Relaxed surfaces of P2O5 (P41212)

Miller indices refer to the conventional cell with roughly a = 8.1 Å, c = 4.3 Å. A slab's termination, or an adsorbate's site, needn't be the most stable one. Unless it was free, the lattice is the bulk crystal's, which may come from another functional.

A (100) slab (40 O and 16 P atoms), relaxed in r2SCAN:
56
Lattice="4.3521 0 0 0 8.0192 0 0 0 29.1761" pbc="T T F"
O 2.755 4.609 6.322
O 0.545 1.836 6.794
P 3.287 4.735 7.648
O 0.003 5.928 7.842
P 0.029 2.034 8.125
O 3.978 3.597 8.44
O 3.063 1.296 8.47
O 1.499 7.629 8.651
O 2.208 5.161 8.781
P 1.077 6.21 8.934
O 0.975 1.886 9.365
P 2.164 0.787 9.782
O 3.374 7.694 10.132
O 0.618 5.975 10.369
O 2.823 1.979 10.82
O 1.211 0.248 11.043
P 4.323 7.26 11.387
O 3.172 6.035 11.836
P 3.224 1.77 12.293
O 3.636 0.297 12.511
O 0.03 2.737 12.501
O 1.772 4.264 12.656
O 0.889 6.667 12.715
P 2.102 5.758 12.875
O 2.097 1.959 13.3
P 1.05 3.233 13.806
O 4.296 4.397 14.179
O 2.519 5.967 14.348
O 0.343 2.052 14.828
O 2.119 3.622 14.998
P 3.226 4.786 15.371
O 4.273 6.06 15.876
P 4.278 2.261 16.301
O 3.065 1.353 16.461
O 3.948 3.755 16.52
O 2.206 5.282 16.675
O 1.46 7.723 16.665
P 1.048 6.249 16.883
O 0.996 1.984 17.34
P 2.147 0.759 17.789
O 3.387 7.771 18.133
O 0.647 6.04 18.356
O 2.794 2.044 18.807
O 1.198 0.325 19.044
P 4.34 7.232 19.394
O 3.151 6.133 19.812
P 3.253 1.809 20.243
O 0.032 2.858 20.395
O 3.675 0.39 20.525
O 1.801 4.423 20.736
O 0.887 6.723 20.707
P 2.205 5.985 21.051
O 2.179 2.091 21.334
P 1.111 3.284 21.528
O 2.721 6.183 22.382
O 0.579 3.41 22.854
